Relaxed crystal structures

Mn2VO5 (C2/c), relaxed in PBE+U:
{"group": "C2/c", "cell": {"a": 7.791, "b": 8.436, "c": 7.284, "beta": 120.43}, "sites": [["Mn", "4a", 0, 0, 0], ["Mn", "4c", 0.25, 0.25, 0], ["V", "4e", 0, 0.3852, 0.25], ["O", "4e", 0, 0.9026, 0.25], ["O", "8f", 0.0204, 0.7364, 0.5756], ["O", "8f", 0.2915, 0.9908, 0.6319]]}
